Relaxed structures from a DFT study of these cases:
- Ru in place of one Zr atom 1.1 Å below the Si-terminated ZrSi2(021) surface; axes c < a < b
- Ru in place of one Zr atom 4.3 Å below the Si-terminated ZrSi2(021) surface; axes c < a < b
- Ru in place of one Zr atom 4.6 Å below the Si-terminated ZrSi2(021) surface; axes c < a < b

They can include metastable forms, forms that only their symmetry keeps from distorting, and reference structures, such as a clean host or a free molecule. Many lattices were held, and may come from another functional. Learned potentials proposed many of the starting structures, and made any amorphous part.

A slab (1 Ru, 32 Si and 15 Zr atoms), relaxed in rev-vdW-DF2 with the first 16 atoms held:
48
Lattice="8.4584 0 0 -1.6152 7.2137 0 0 0 25.7" pbc="T T F"
Si 7.926 1.775 5.5
Si 7.119 5.381 5.5
Si 4.59 1.028 5.852
Si 3.782 4.634 5.852
Zr 1.922 0.43 6.544
Zr 1.115 4.037 6.544
Zr 6.049 3.248 6.8
Zr 5.241 6.855 6.8
Si 3.381 2.651 7.493
Si 2.574 6.258 7.493
Si 0.045 1.904 7.844
Si -0.763 5.511 7.844
Si 6.331 1.417 8.789
Si 5.524 5.024 8.789
Si 2.995 0.67 9.141
Si 2.187 4.277 9.141
Zr 0.326 0.071 9.844
Zr -0.484 3.682 9.845
Zr 4.463 2.894 10.142
Zr 3.651 6.501 10.149
Si 1.803 2.298 10.779
Si 0.995 5.909 10.797
Si 6.895 1.544 11.134
Si 6.081 5.153 11.132
Si 4.752 1.057 12.135
Si 3.929 4.678 12.129
Si 1.4 0.309 12.44
Si 0.588 3.927 12.448
Zr 6.364 3.331 13.117
Zr 5.568 6.921 13.11
Zr 2.874 2.537 13.38
Zr 2.037 6.145 13.473
Si 0.178 1.934 13.978
Si -0.607 5.55 14.097
Si 5.34 1.199 14.499
Si 4.507 4.801 14.49
Si 3.087 0.791 15.438
Si 2.315 4.215 15.446
Si 6.617 7.131 15.745
Si 7.445 3.602 15.754
Ru 1.018 2.11 16.225
Zr 4.763 2.966 16.428
Zr 3.953 6.567 16.43
Zr 0.487 5.807 16.734
Si 7.219 1.617 17.176
Si 6.338 5.224 17.321
Si 3.01 1.132 17.773
Si 2.375 3.856 17.78

A slab (1 Ru, 32 Si and 15 Zr atoms), relaxed in rev-vdW-DF2 with the first 16 atoms held:
48
Lattice="8.4584 0 0 -1.6152 7.2137 0 0 0 25.7" pbc="T T F"
Si 7.926 1.775 5.5
Si 7.119 5.381 5.5
Si 4.59 1.028 5.852
Si 3.782 4.634 5.852
Zr 1.922 0.43 6.544
Zr 1.115 4.037 6.544
Zr 6.049 3.248 6.8
Zr 5.241 6.855 6.8
Si 3.381 2.651 7.493
Si 2.574 6.258 7.493
Si 0.045 1.904 7.844
Si -0.763 5.511 7.844
Si 6.331 1.417 8.789
Si 5.524 5.024 8.789
Si 2.995 0.67 9.141
Si 2.187 4.277 9.141
Zr 0.328 0.076 9.831
Zr -0.483 3.674 9.84
Zr 4.459 2.893 10.142
Zr 3.634 6.496 10.192
Si 1.778 2.288 10.772
Si 0.99 5.905 10.78
Si 6.858 1.538 11.115
Si 6.057 5.144 11.115
Si 4.69 1.175 12.218
Si 3.935 4.552 12.212
Si 1.383 0.303 12.412
Si 0.615 3.916 12.43
Zr 6.439 3.329 13.072
Zr 5.574 6.934 13.082
Ru 2.544 2.418 13.221
Zr 2.077 6.16 13.361
Si 0.196 1.924 14.041
Si -0.595 5.561 14.021
Si 5.548 1.27 14.541
Si 4.737 4.829 14.535
Si 3.251 0.843 15.199
Si 2.487 4.232 15.196
Si 7.481 3.567 15.779
Si 6.666 7.183 15.785
Zr 3.936 6.567 16.394
Zr 4.781 2.974 16.477
Zr 0.553 5.805 16.485
Zr 1.304 2.181 16.568
Si 7.15 1.595 17.284
Si 6.362 5.215 17.269
Si 3.433 0.778 17.58
Si 2.629 4.379 17.583

A slab (1 Ru, 32 Si and 15 Zr atoms), relaxed in rev-vdW-DF2 with the first 16 atoms held:
48
Lattice="8.4584 0 0 -1.6152 7.2137 0 0 0 25.7" pbc="T T F"
Si 7.926 1.775 5.5
Si 7.119 5.381 5.5
Si 4.59 1.028 5.852
Si 3.782 4.634 5.852
Zr 1.922 0.43 6.544
Zr 1.115 4.037 6.544
Zr 6.049 3.248 6.8
Zr 5.241 6.855 6.8
Si 3.381 2.651 7.493
Si 2.574 6.258 7.493
Si 0.045 1.904 7.844
Si -0.763 5.511 7.844
Si 6.331 1.417 8.789
Si 5.524 5.024 8.789
Si 2.995 0.67 9.141
Si 2.187 4.277 9.141
Zr -0.484 3.681 9.815
Zr 0.289 0.072 9.853
Zr 4.459 2.889 10.134
Zr 3.644 6.494 10.148
Si 1.77 2.293 10.769
Si 0.965 5.902 10.76
Si 6.888 1.629 11.206
Si 6.11 5.102 11.168
Si 4.734 1.084 12.122
Si 3.958 4.625 12.132
Si 1.351 0.291 12.414
Si 0.6 3.941 12.399
Ru 6.689 3.51 13.05
Zr 5.524 6.899 13.09
Zr 2.802 2.526 13.372
Zr 2.054 6.126 13.363
Si 0.12 1.942 13.977
Si -0.634 5.562 14.016
Si 5.396 1.322 14.433
Si 4.692 4.68 14.449
Si 3.184 0.701 15.334
Si 2.417 4.317 15.343
Si 7.363 3.544 15.668
Si 6.548 7.137 15.753
Zr 3.859 6.539 16.342
Zr 1.223 2.172 16.539
Zr 4.606 2.903 16.505
Zr 0.401 5.744 16.566
Si 7.061 1.623 17.192
Si 6.262 5.124 17.212
Si 3.354 0.709 17.669
Si 2.547 4.377 17.681
